Relaxed surfaces of SrTa4O11 (P6322)

Miller indices refer to the conventional cell with roughly a = 6.3 Å, c = 12.3 Å. A slab's termination, or an adsorbate's site, needn't be the most stable one. Unless it was free, the lattice is the bulk crystal's, which may come from another functional.

A (11-22) slab (66 O, 6 Sr and 24 Ta atoms), relaxed in r2SCAN with the first 60 atoms held:
96
Lattice="10.8488 0 0 0 13.8526 0 0 0 24.1625" pbc="T T F"
O 1.581 9.261 6.4
O 7.456 7.662 6.588
O 9.234 9.982 6.735
O 5.136 4.933 6.844
O 7.378 0.242 7.234
O 3.274 7.142 7.167
O 9.149 2.36 7.38
O 1.434 2.48 7.366
O 5.111 9.279 7.359
O 3.071 0.143 7.564
Ta 3.356 9.029 7.641
Ta 0.173 9.499 7.563
Ta 7.818 9.023 7.681
Sr 7.296 5.541 7.851
O 0.334 13.823 7.915
O 5.347 1.99 8.023
Ta 3.929 5.534 8.008
O 2.968 11.034 7.973
Sr 8.961 12.471 7.97
O 0.342 11.271 8.058
Ta 1.892 12.634 8.173
Ta 7.43 1.674 8.293
Ta 10.809 1.942 8.29
Ta 3.508 1.843 8.446
O 9.538 8.385 8.536
O 3.371 3.76 8.706
O 1.397 8.778 8.878
O 7.412 10.649 8.864
O 5.223 6.22 9.187
O 9.051 0.857 9.301
O 7.241 7.919 9.285
O 7.68 3.489 9.397
O 2.31 6.05 9.387
O 1.747 1.626 9.649
O 3.714 8.56 9.555
O 10.433 3.28 9.684
O 8.788 5.822 9.936
O 6.696 0.92 9.998
O 2.131 12.689 9.983
O 4.005 0.961 10.142
Ta 2.017 7.543 10.407
Ta 5.54 7.786 10.405
Ta 9.056 7.637 10.466
O 0.056 7.58 10.589
O 8.595 12.406 10.561
Sr 1.678 4.017 10.831
Ta 8.871 4.017 10.831
Sr 3.682 10.944 10.831
Ta 7.345 10.944 10.831
O 5.775 12.275 10.777
O 5.775 9.612 10.886
O 0.056 0.454 11.074
O 8.595 9.481 11.101
Ta 9.056 0.397 11.196
Ta 5.54 0.249 11.258
Ta 2.017 0.492 11.256
O 4.005 7.073 11.52
O 8.788 2.213 11.727
O 6.696 7.115 11.664
O 2.131 9.198 11.68
O 10.432 4.753 11.978
O 1.747 6.408 12.014
O 3.714 13.326 12.107
O 2.311 1.984 12.275
O 7.679 4.546 12.264
O 7.241 0.115 12.378
O 9.051 7.177 12.361
O 5.223 1.814 12.476
O 7.412 11.238 12.799
O 1.397 13.108 12.784
O 3.371 4.276 12.959
O 9.539 13.503 13.127
Ta 3.509 6.191 13.216
Ta 10.807 6.091 13.372
Ta 7.429 6.36 13.37
Ta 1.892 9.252 13.49
O 5.348 6.045 13.639
O 0.343 10.615 13.605
Ta 3.93 2.5 13.656
O 0.335 8.063 13.748
Sr 8.961 9.416 13.692
O 2.968 10.852 13.69
Sr 7.298 2.494 13.81
Ta 3.356 12.858 14.021
Ta 7.819 12.864 13.982
O 3.071 7.89 14.1
Ta 0.173 12.387 14.1
O 1.428 5.551 14.298
O 9.147 5.674 14.283
O 5.111 12.608 14.304
O 7.377 7.794 14.427
O 3.274 0.892 14.495
O 5.137 3.1 14.819
O 9.235 11.904 14.928
O 7.455 0.372 15.074
O 1.58 12.626 15.264

A (11-22) slab (66 O, 6 Sr and 24 Ta atoms), relaxed in HSE06+D4 with the first 60 atoms held:
96
Lattice="10.8488 0 0 0 13.8526 0 0 0 24.1625" pbc="T T F"
O 1.581 9.261 6.4
O 7.456 7.662 6.588
O 9.234 9.982 6.735
O 5.136 4.933 6.844
O 7.378 0.242 7.234
O 3.274 7.142 7.167
O 9.149 2.36 7.38
O 1.434 2.48 7.366
O 5.111 9.279 7.359
O 3.071 0.143 7.564
Ta 3.356 9.029 7.641
Ta 0.173 9.499 7.563
Ta 7.818 9.023 7.681
Sr 7.296 5.541 7.851
O 0.334 13.823 7.915
O 5.347 1.99 8.023
Ta 3.929 5.534 8.008
O 2.968 11.034 7.973
Sr 8.961 12.471 7.97
O 0.342 11.271 8.058
Ta 1.892 12.634 8.173
Ta 7.43 1.674 8.293
Ta 10.809 1.942 8.29
Ta 3.508 1.843 8.446
O 9.538 8.385 8.536
O 3.371 3.76 8.706
O 1.397 8.778 8.878
O 7.412 10.649 8.864
O 5.223 6.22 9.187
O 9.051 0.857 9.301
O 7.241 7.919 9.285
O 7.68 3.489 9.397
O 2.31 6.05 9.387
O 1.747 1.626 9.649
O 3.714 8.56 9.555
O 10.433 3.28 9.684
O 8.788 5.822 9.936
O 6.696 0.92 9.998
O 2.131 12.689 9.983
O 4.005 0.961 10.142
Ta 2.017 7.543 10.407
Ta 5.54 7.786 10.405
Ta 9.056 7.637 10.466
O 0.056 7.58 10.589
O 8.595 12.406 10.561
Sr 1.678 4.017 10.831
Ta 8.871 4.017 10.831
Sr 3.682 10.944 10.831
Ta 7.345 10.944 10.831
O 5.775 12.275 10.777
O 5.775 9.612 10.886
O 0.056 0.454 11.074
O 8.595 9.481 11.101
Ta 9.056 0.397 11.196
Ta 5.54 0.249 11.258
Ta 2.017 0.492 11.256
O 4.005 7.073 11.52
O 8.788 2.213 11.727
O 6.696 7.115 11.664
O 2.131 9.198 11.68
O 10.43 4.756 11.961
O 1.751 6.409 12.01
O 3.713 13.33 12.101
O 2.312 1.987 12.262
O 7.679 4.544 12.255
O 7.248 0.109 12.366
O 9.047 7.185 12.35
O 5.22 1.803 12.468
O 7.418 11.241 12.794
O 1.4 13.107 12.77
O 3.372 4.28 12.951
O 9.548 13.492 13.109
Ta 3.53 6.192 13.202
Ta 10.81 6.093 13.351
Ta 7.443 6.363 13.358
Ta 1.891 9.247 13.482
Ta 3.923 2.499 13.638
O 5.348 6.045 13.628
O 0.338 10.609 13.576
O 0.336 8.062 13.733
Sr 8.965 9.407 13.671
O 2.95 10.847 13.678
Sr 7.283 2.487 13.786
Ta 3.337 12.86 14.012
Ta 7.845 12.86 13.96
O 3.065 7.878 14.081
Ta 0.176 12.374 14.073
O 1.388 5.527 14.292
O 9.143 5.683 14.256
O 5.068 12.593 14.317
O 7.376 7.798 14.401
O 3.266 0.895 14.473
O 5.132 3.09 14.793
O 9.251 11.901 14.905
O 7.464 0.36 15.043
O 1.57 12.621 15.241

A (11-22) slab with OH added as an adsorbate (1 H, 67 O, 6 Sr and 24 Ta atoms, net moment 1 μB), relaxed in HSE06+D4 with the first 60 atoms held:
98
Lattice="10.8488 0 0 0 13.8526 0 0 0 24.1625" pbc="T T F"
O 1.581 9.261 6.4
O 7.456 7.662 6.588
O 9.234 9.982 6.735
O 5.136 4.933 6.844
O 7.378 0.242 7.234
O 3.274 7.142 7.167
O 9.149 2.36 7.38
O 1.434 2.48 7.366
O 5.111 9.279 7.359
O 3.071 0.143 7.564
Ta 3.356 9.029 7.641
Ta 0.173 9.499 7.563
Ta 7.818 9.023 7.681
Sr 7.296 5.541 7.851
O 0.334 13.823 7.915
O 5.347 1.99 8.023
Ta 3.929 5.534 8.008
O 2.968 11.034 7.973
Sr 8.961 12.471 7.97
O 0.342 11.271 8.058
Ta 1.892 12.634 8.173
Ta 7.43 1.674 8.293
Ta 10.809 1.942 8.29
Ta 3.508 1.843 8.446
O 9.538 8.385 8.536
O 3.371 3.76 8.706
O 1.397 8.778 8.878
O 7.412 10.649 8.864
O 5.223 6.22 9.187
O 9.051 0.857 9.301
O 7.241 7.919 9.285
O 7.68 3.489 9.397
O 2.31 6.05 9.387
O 1.747 1.626 9.649
O 3.714 8.56 9.555
O 10.433 3.28 9.684
O 8.788 5.822 9.936
O 6.696 0.92 9.998
O 2.131 12.689 9.983
O 4.005 0.961 10.142
Ta 2.017 7.543 10.407
Ta 5.54 7.786 10.405
Ta 9.056 7.637 10.466
O 0.056 7.58 10.589
O 8.595 12.406 10.561
Sr 1.678 4.017 10.831
Ta 8.871 4.017 10.831
Sr 3.682 10.944 10.831
Ta 7.345 10.944 10.831
O 5.775 12.275 10.777
O 5.775 9.612 10.886
O 0.056 0.454 11.074
O 8.595 9.481 11.101
Ta 9.056 0.397 11.196
Ta 5.54 0.249 11.258
Ta 2.017 0.492 11.256
O 4.005 7.073 11.52
O 8.788 2.213 11.727
O 6.696 7.115 11.664
O 2.131 9.198 11.68
O 10.393 4.785 11.986
O 1.753 6.389 12.011
O 3.747 13.358 12.048
O 2.363 2.015 12.235
O 7.663 4.554 12.319
O 9.005 7.164 12.338
O 7.211 0.136 12.363
O 5.289 1.911 12.376
O 7.383 11.143 12.722
O 3.399 4.363 12.974
O 1.461 13.186 12.963
O 9.443 13.5 13.074
Ta 3.519 6.253 13.221
Ta 0.037 6.196 13.298
Ta 7.401 6.257 13.273
O 3.192 10.881 13.423
Ta 1.952 9.398 13.491
Ta 4.01 2.532 13.574
O 5.387 6.151 13.647
O 0.358 8.097 13.591
Sr 9.032 9.467 13.69
Sr 7.354 2.406 13.848
O 0.547 10.656 13.99
Ta 3.68 12.806 14.022
Ta 7.603 12.829 13.977
O 3.047 7.937 14.096
Ta 10.839 12.543 14.121
O 5.52 12.59 14.123
O 1.397 5.612 14.306
O 9.099 5.753 14.273
O 3.557 0.861 14.367
O 7.682 7.529 14.647
O 5.214 3.153 14.728
O 9.004 11.744 14.726
O 7.549 0.375 15.077
O 0.416 13.3 15.62
O 2.908 12.418 15.679
H 2.075 12.803 16.021

A (11-22) slab (66 O, 6 Sr and 24 Ta atoms), relaxed in RPBE:
96
Lattice="11.0334 0 0 0 14.0085 0 0 0 24.2914" pbc="T T F"
O 1.571 9.292 7.664
O 7.621 7.775 7.841
O 5.251 4.981 8.006
O 9.497 10.078 8.007
O 0.905 2.839 8.386
O 3.282 7.115 8.395
O 5.004 9.391 8.358
O 7.432 0.083 8.563
O 9.12 2.306 8.642
O 3.174 0.198 8.803
Ta 3.343 9.04 8.853
Ta 0.232 9.596 8.914
Ta 8.115 9.081 8.973
Sr 7.433 5.531 9.054
O 2.971 11.172 9.141
O 0.384 13.985 9.082
Ta 4.014 5.516 9.194
Sr 9.15 12.558 9.207
O 5.535 1.972 9.299
O 0.368 11.391 9.425
Ta 1.951 12.781 9.405
Ta 10.886 1.977 9.496
Ta 7.531 1.565 9.582
Ta 3.729 1.758 9.809
O 3.415 3.676 9.771
O 9.791 8.398 9.819
O 7.569 10.69 10.125
O 1.425 8.833 10.244
O 5.316 6.211 10.397
O 9.16 0.738 10.61
O 7.414 7.942 10.551
O 7.756 3.464 10.73
O 2.391 6.019 10.723
O 3.808 8.584 10.794
O 1.841 1.625 10.856
O 10.546 3.257 10.966
O 8.956 5.829 11.217
O 2.24 12.81 11.232
O 6.765 0.88 11.356
O 4.131 0.912 11.51
Ta 5.698 7.814 11.625
Ta 2.088 7.511 11.757
Ta 9.275 7.624 11.787
O 0.104 7.527 11.929
O 8.784 12.454 11.911
Sr 1.58 3.989 12.146
Ta 8.948 3.989 12.146
Sr 3.771 10.993 12.146
Ta 7.524 10.993 12.146
O 5.908 12.338 12.129
O 5.908 9.648 12.162
O 0.104 0.451 12.363
O 8.784 9.533 12.38
Ta 9.275 0.353 12.504
Ta 2.088 0.466 12.534
Ta 5.698 0.164 12.667
O 4.131 7.065 12.781
O 6.765 7.098 12.936
O 8.956 2.148 13.074
O 2.24 9.176 13.059
O 10.546 4.721 13.325
O 1.841 6.352 13.435
O 3.808 13.402 13.497
O 2.391 1.958 13.568
O 7.756 4.514 13.561
O 7.414 0.035 13.741
O 9.16 7.239 13.682
O 5.316 1.767 13.894
O 1.425 13.153 14.047
O 7.569 11.296 14.166
O 3.415 4.302 14.52
Ta 3.729 6.22 14.482
O 9.791 13.588 14.473
Ta 7.531 6.412 14.71
Ta 10.886 6.001 14.795
Ta 1.951 9.206 14.886
O 0.368 10.595 14.866
O 5.535 6.005 14.992
Ta 4.014 2.462 15.098
Sr 9.15 9.428 15.085
Sr 7.433 2.447 15.238
O 0.384 8.001 15.21
O 2.971 10.814 15.151
Ta 8.115 12.905 15.318
Ta 0.232 12.39 15.378
Ta 3.343 12.946 15.438
O 3.174 7.779 15.488
O 9.12 5.672 15.649
O 7.432 7.895 15.729
O 3.282 0.863 15.897
O 0.905 5.139 15.906
O 5.004 12.595 15.934
O 5.251 2.997 16.285
O 9.497 11.908 16.285
O 7.621 0.203 16.451
O 1.571 12.694 16.627

A (11-22) slab with H added as an adsorbate (1 H, 66 O, 6 Sr and 24 Ta atoms, net moment 1 μB), relaxed in RPBE with the first 60 atoms held:
97
Lattice="11.0334 0 0 0 14.0085 0 0 0 24.2914" pbc="T T F"
O 1.571 9.292 6.414
O 7.621 7.775 6.591
O 5.251 4.981 6.756
O 9.497 10.078 6.757
O 0.905 2.839 7.136
O 3.282 7.115 7.145
O 5.004 9.391 7.108
O 7.432 0.083 7.313
O 9.12 2.306 7.392
O 3.174 0.198 7.553
Ta 3.343 9.04 7.603
Ta 8.115 9.081 7.723
Ta 0.232 9.596 7.664
Sr 7.433 5.531 7.804
O 0.384 13.985 7.832
Ta 4.014 5.516 7.944
O 2.971 11.172 7.891
O 5.535 1.972 8.049
Sr 9.15 12.558 7.957
Ta 10.886 1.977 8.246
O 0.368 11.391 8.175
Ta 1.951 12.781 8.155
Ta 7.531 1.565 8.332
O 3.415 3.676 8.521
Ta 3.729 1.758 8.559
O 9.791 8.398 8.569
O 7.569 10.69 8.875
O 1.425 8.833 8.994
O 5.316 6.211 9.147
O 7.414 7.942 9.301
O 9.16 0.738 9.36
O 7.756 3.464 9.48
O 2.391 6.019 9.473
O 3.808 8.584 9.544
O 1.841 1.625 9.606
O 10.546 3.257 9.716
O 8.956 5.829 9.967
O 2.24 12.81 9.982
O 6.765 0.88 10.106
O 4.131 0.912 10.26
Ta 5.698 7.814 10.375
Ta 2.088 7.511 10.507
Ta 9.275 7.624 10.537
O 0.104 7.527 10.679
O 8.784 12.454 10.661
Sr 1.58 3.989 10.896
Ta 8.948 3.989 10.896
O 5.908 9.648 10.912
Sr 3.771 10.993 10.896
Ta 7.524 10.993 10.896
O 5.908 12.338 10.879
O 0.104 0.451 11.113
O 8.784 9.533 11.13
Ta 9.275 0.353 11.254
Ta 2.088 0.466 11.284
Ta 5.698 0.164 11.417
O 4.131 7.065 11.531
O 6.765 7.098 11.686
O 8.956 2.148 11.824
O 2.24 9.176 11.809
O 10.532 4.739 12.008
O 7.686 4.592 12.236
O 1.821 6.319 12.22
O 2.395 1.997 12.291
O 3.813 13.427 12.254
O 7.415 0.031 12.491
O 9.197 7.026 12.648
O 5.321 1.795 12.662
O 1.429 13.233 12.834
O 7.572 11.296 12.944
Ta 0.017 6.265 13.161
O 9.793 13.632 13.242
O 3.366 4.385 13.343
Ta 3.747 6.281 13.256
Ta 7.461 6.107 13.534
Ta 1.983 9.327 13.628
O 0.417 10.697 13.603
Ta 3.996 2.485 13.829
O 5.508 6.132 13.838
O 0.389 8.171 13.833
Sr 9.188 9.495 13.77
O 3.047 10.9 13.832
Ta 8.108 12.932 14.063
Sr 7.423 2.54 14.242
Ta 0.234 12.469 14.164
Ta 3.356 13.002 14.2
O 3.116 7.791 14.262
O 3.247 0.918 14.645
O 0.21 5.441 14.686
O 7.638 7.831 14.671
O 5.01 12.668 14.731
O 7.897 4.96 14.84
O 9.508 11.92 15.031
O 5.161 3.018 15.085
O 7.622 0.199 15.237
O 1.612 12.719 15.398
H 7.193 7.758 15.529

A (11-22) slab with H added as an adsorbate (1 H, 66 O, 6 Sr and 24 Ta atoms, net moment 0.9 μB), relaxed in RPBE with the first 60 atoms held:
97
Lattice="11.0334 0 0 0 14.0085 0 0 0 24.2914" pbc="T T F"
O 1.571 9.292 6.414
O 7.621 7.775 6.591
O 5.251 4.981 6.756
O 9.497 10.078 6.757
O 0.905 2.839 7.136
O 3.282 7.115 7.145
O 5.004 9.391 7.108
O 7.432 0.083 7.313
O 9.12 2.306 7.392
O 3.174 0.198 7.553
Ta 3.343 9.04 7.603
Ta 8.115 9.081 7.723
Ta 0.232 9.596 7.664
Sr 7.433 5.531 7.804
O 0.384 13.985 7.832
Ta 4.014 5.516 7.944
O 2.971 11.172 7.891
O 5.535 1.972 8.049
Sr 9.15 12.558 7.957
Ta 10.886 1.977 8.246
O 0.368 11.391 8.175
Ta 1.951 12.781 8.155
Ta 7.531 1.565 8.332
O 3.415 3.676 8.521
Ta 3.729 1.758 8.559
O 9.791 8.398 8.569
O 7.569 10.69 8.875
O 1.425 8.833 8.994
O 5.316 6.211 9.147
O 7.414 7.942 9.301
O 9.16 0.738 9.36
O 7.756 3.464 9.48
O 2.391 6.019 9.473
O 3.808 8.584 9.544
O 1.841 1.625 9.606
O 10.546 3.257 9.716
O 8.956 5.829 9.967
O 2.24 12.81 9.982
O 6.765 0.88 10.106
O 4.131 0.912 10.26
Ta 5.698 7.814 10.375
Ta 2.088 7.511 10.507
Ta 9.275 7.624 10.537
O 0.104 7.527 10.679
O 8.784 12.454 10.661
Sr 1.58 3.989 10.896
Ta 8.948 3.989 10.896
O 5.908 9.648 10.912
Sr 3.771 10.993 10.896
Ta 7.524 10.993 10.896
O 5.908 12.338 10.879
O 0.104 0.451 11.113
O 8.784 9.533 11.13
Ta 9.275 0.353 11.254
Ta 2.088 0.466 11.284
Ta 5.698 0.164 11.417
O 4.131 7.065 11.531
O 6.765 7.098 11.686
O 8.956 2.148 11.824
O 2.24 9.176 11.809
O 10.569 4.77 12.101
O 1.836 6.342 12.209
O 2.383 1.969 12.318
O 7.793 4.531 12.335
O 3.811 13.414 12.267
O 7.418 0.057 12.5
O 9.211 7.194 12.462
O 5.305 1.789 12.636
O 1.421 13.152 12.8
O 7.562 11.307 12.938
Ta 3.697 6.237 13.234
O 9.801 13.597 13.234
O 3.363 4.315 13.327
Ta 10.755 6.098 13.483
Ta 7.453 6.406 13.454
Ta 1.949 9.231 13.631
O 0.362 10.583 13.627
O 5.523 6.001 13.749
Ta 4.003 2.474 13.842
Sr 9.116 9.461 13.826
O 0.341 7.984 13.938
O 2.973 10.812 13.891
Sr 7.394 2.404 13.977
Ta 0.228 12.389 14.129
Ta 8.119 12.909 14.066
Ta 3.326 12.973 14.206
O 3.13 7.767 14.273
O 9.161 5.694 14.441
O 7.436 7.889 14.48
O 3.258 0.89 14.658
O 0.847 5.21 14.787
O 4.963 12.604 14.75
O 5.238 2.997 15.042
O 9.501 11.899 15.036
O 7.613 0.197 15.212
O 1.57 12.697 15.384
H 0.69 5.135 15.738

A (11-22) slab (66 O, 6 Sr and 24 Ta atoms), relaxed in RPBE with the first 60 atoms held:
96
Lattice="11.0334 0 0 0 14.0085 0 0 0 24.2914" pbc="T T F"
O 1.571 9.292 6.414
O 7.621 7.775 6.591
O 5.251 4.981 6.756
O 9.497 10.078 6.757
O 0.905 2.839 7.136
O 3.282 7.115 7.145
O 5.004 9.391 7.108
O 7.432 0.083 7.313
O 9.12 2.306 7.392
O 3.174 0.198 7.553
Ta 3.343 9.04 7.603
Ta 8.115 9.081 7.723
Ta 0.232 9.596 7.664
Sr 7.433 5.531 7.804
O 0.384 13.985 7.832
Ta 4.014 5.516 7.944
O 2.971 11.172 7.891
O 5.535 1.972 8.049
Sr 9.15 12.558 7.957
Ta 10.886 1.977 8.246
O 0.368 11.391 8.175
Ta 1.951 12.781 8.155
Ta 7.531 1.565 8.332
O 3.415 3.676 8.521
Ta 3.729 1.758 8.559
O 9.791 8.398 8.569
O 7.569 10.69 8.875
O 1.425 8.833 8.994
O 5.316 6.211 9.147
O 7.414 7.942 9.301
O 9.16 0.738 9.36
O 7.756 3.464 9.48
O 2.391 6.019 9.473
O 3.808 8.584 9.544
O 1.841 1.625 9.606
O 10.546 3.257 9.716
O 8.956 5.829 9.967
O 2.24 12.81 9.982
O 6.765 0.88 10.106
O 4.131 0.912 10.26
Ta 5.698 7.814 10.375
Ta 2.088 7.511 10.507
Ta 9.275 7.624 10.537
O 0.104 7.527 10.679
O 8.784 12.454 10.661
Sr 1.58 3.989 10.896
Ta 8.948 3.989 10.896
O 5.908 9.648 10.912
Sr 3.771 10.993 10.896
Ta 7.524 10.993 10.896
O 5.908 12.338 10.879
O 0.104 0.451 11.113
O 8.784 9.533 11.13
Ta 9.275 0.353 11.254
Ta 2.088 0.466 11.284
Ta 5.698 0.164 11.417
O 4.131 7.065 11.531
O 6.765 7.098 11.686
O 8.956 2.148 11.824
O 2.24 9.176 11.809
O 10.573 4.739 11.999
O 7.752 4.589 12.214
O 1.823 6.337 12.199
O 3.805 13.422 12.236
O 2.393 1.991 12.289
O 7.406 0.012 12.475
O 9.245 7.065 12.527
O 5.32 1.79 12.64
O 1.43 13.233 12.838
O 7.588 11.297 12.903
Ta 0.025 6.26 13.137
O 9.786 13.631 13.231
O 3.356 4.382 13.317
Ta 3.75 6.275 13.27
Ta 7.462 6.282 13.645
Ta 1.977 9.323 13.629
O 0.415 10.703 13.636
Ta 4.015 2.488 13.822
O 0.392 8.186 13.813
O 3.044 10.905 13.827
O 5.471 6.13 13.856
Sr 9.134 9.479 13.873
Ta 8.097 12.967 14.074
Sr 7.496 2.708 14.2
O 3.111 7.82 14.242
Ta 0.231 12.477 14.177
Ta 3.371 13.001 14.186
O 3.273 0.912 14.636
O 7.667 7.828 14.593
O 0.265 5.456 14.665
O 5.051 12.68 14.655
O 7.993 5.018 14.827
O 9.497 11.964 15.047
O 5.179 3.046 15.057
O 7.654 0.269 15.209
O 1.616 12.731 15.397

A (10-10) slab (44 O, 4 Sr and 16 Ta atoms), relaxed in RPBE:
64
Lattice="6.3701 0 0 0 12.4764 0 0 0 25.7045" pbc="T T F"
O 1.93 7.788 7.506
O 4.44 10.927 7.506
O 5.134 1.919 7.655
O 1.236 4.319 7.655
Sr 0 9.357 8.14
Ta 4.575 0.047 8.349
Ta 1.795 6.192 8.349
O 6.134 6.597 8.326
O 0.236 12.118 8.326
Ta 0 3.119 8.5
O 2.707 0.166 8.924
O 3.663 6.072 8.924
O 0.879 2.045 9.721
O 5.492 4.193 9.721
Ta 5.243 6.316 10.008
Ta 1.127 12.398 10.008
O 4.933 0.024 10.227
O 1.437 6.215 10.227
O 5.562 8.218 10.391
O 0.808 10.497 10.391
O 3.819 6.318 11.641
O 2.551 12.396 11.641
O 0.203 0.493 11.842
O 6.167 5.745 11.842
Ta 0 9.357 11.881
Sr 0 3.119 12.063
O 1.54 8.165 12.092
O 4.83 10.549 12.092
Ta 4.533 0.032 12.225
Ta 1.837 6.207 12.225
O 4.189 1.955 12.519
O 2.181 4.283 12.519
O 5.366 8.193 13.185
O 1.004 10.522 13.185
Ta 5.022 6.27 13.48
Ta 1.348 12.445 13.48
O 1.645 1.927 13.613
O 4.725 4.311 13.613
Sr 3.185 9.357 13.642
Ta 3.185 3.119 13.823
O 2.982 6.731 13.863
O 3.388 11.983 13.863
O 5.736 0.08 14.063
O 0.634 6.158 14.063
O 3.993 1.98 15.313
O 2.377 4.258 15.313
O 4.622 6.262 15.478
O 1.748 12.453 15.478
Ta 4.312 0.078 15.696
Ta 2.058 6.16 15.696
O 2.306 8.283 15.983
O 4.064 10.431 15.983
O 0.478 6.405 16.78
O 5.892 12.31 16.78
Ta 3.185 9.357 17.204
O 3.421 0.359 17.379
O 2.949 5.88 17.379
Ta 4.98 6.285 17.355
Ta 1.39 12.43 17.355
Sr 3.185 3.119 17.565
O 4.421 8.157 18.049
O 1.949 10.557 18.049
O 1.255 1.55 18.199
O 5.115 4.689 18.199

A (10-10) slab with H added as an adsorbate (1 H, 44 O, 4 Sr and 16 Ta atoms, net moment 1 μB), relaxed in RPBE with the first 44 atoms held:
65
Lattice="6.3701 0 0 0 12.4764 0 0 0 25.7045" pbc="T T F"
O 1.93 7.788 6.256
O 4.44 10.927 6.256
O 5.134 1.919 6.405
O 1.236 4.319 6.405
Sr 0 9.357 6.89
Ta 4.575 0.047 7.099
Ta 1.795 6.192 7.099
O 6.134 6.597 7.076
O 0.236 12.118 7.076
Ta 0 3.119 7.25
O 2.707 0.166 7.674
O 3.663 6.072 7.674
O 0.879 2.045 8.471
O 5.492 4.193 8.471
Ta 5.243 6.316 8.758
Ta 1.127 12.398 8.758
O 4.933 0.024 8.977
O 1.437 6.215 8.977
O 5.562 8.218 9.141
O 0.808 10.497 9.141
O 3.819 6.318 10.391
O 2.551 12.396 10.391
O 0.203 0.493 10.592
O 6.167 5.745 10.592
Ta 0 9.357 10.631
Sr 0 3.119 10.813
O 1.54 8.165 10.842
O 4.83 10.549 10.842
Ta 4.533 0.032 10.975
Ta 1.837 6.207 10.975
O 4.189 1.955 11.269
O 2.181 4.283 11.269
O 5.366 8.193 11.935
O 1.004 10.522 11.935
Ta 5.022 6.27 12.23
Ta 1.348 12.445 12.23
O 1.645 1.927 12.363
O 4.725 4.311 12.363
Sr 3.185 9.357 12.392
Ta 3.185 3.119 12.573
O 2.982 6.731 12.613
O 3.388 11.983 12.613
O 5.736 0.08 12.813
O 0.634 6.158 12.813
O 4.002 1.963 14.063
O 2.366 4.227 14.052
O 4.787 6.549 14.231
O 1.732 12.445 14.234
Ta 4.291 0.053 14.437
Ta 1.948 6.114 14.444
O 3.961 10.415 14.725
O 2.183 8.211 14.817
O 5.866 12.257 15.535
O 0.484 6.192 15.717
Ta 3.086 9.352 15.962
O 3.392 0.376 16.13
O 3.074 5.722 16.069
Ta 4.934 6.37 16.062
Ta 1.353 12.438 16.098
Sr 3.155 3 16.226
O 4.381 8.156 16.78
O 1.891 10.578 16.825
O 1.183 1.594 16.906
O 5.114 4.597 17.082
H 6.025 4.289 17.217
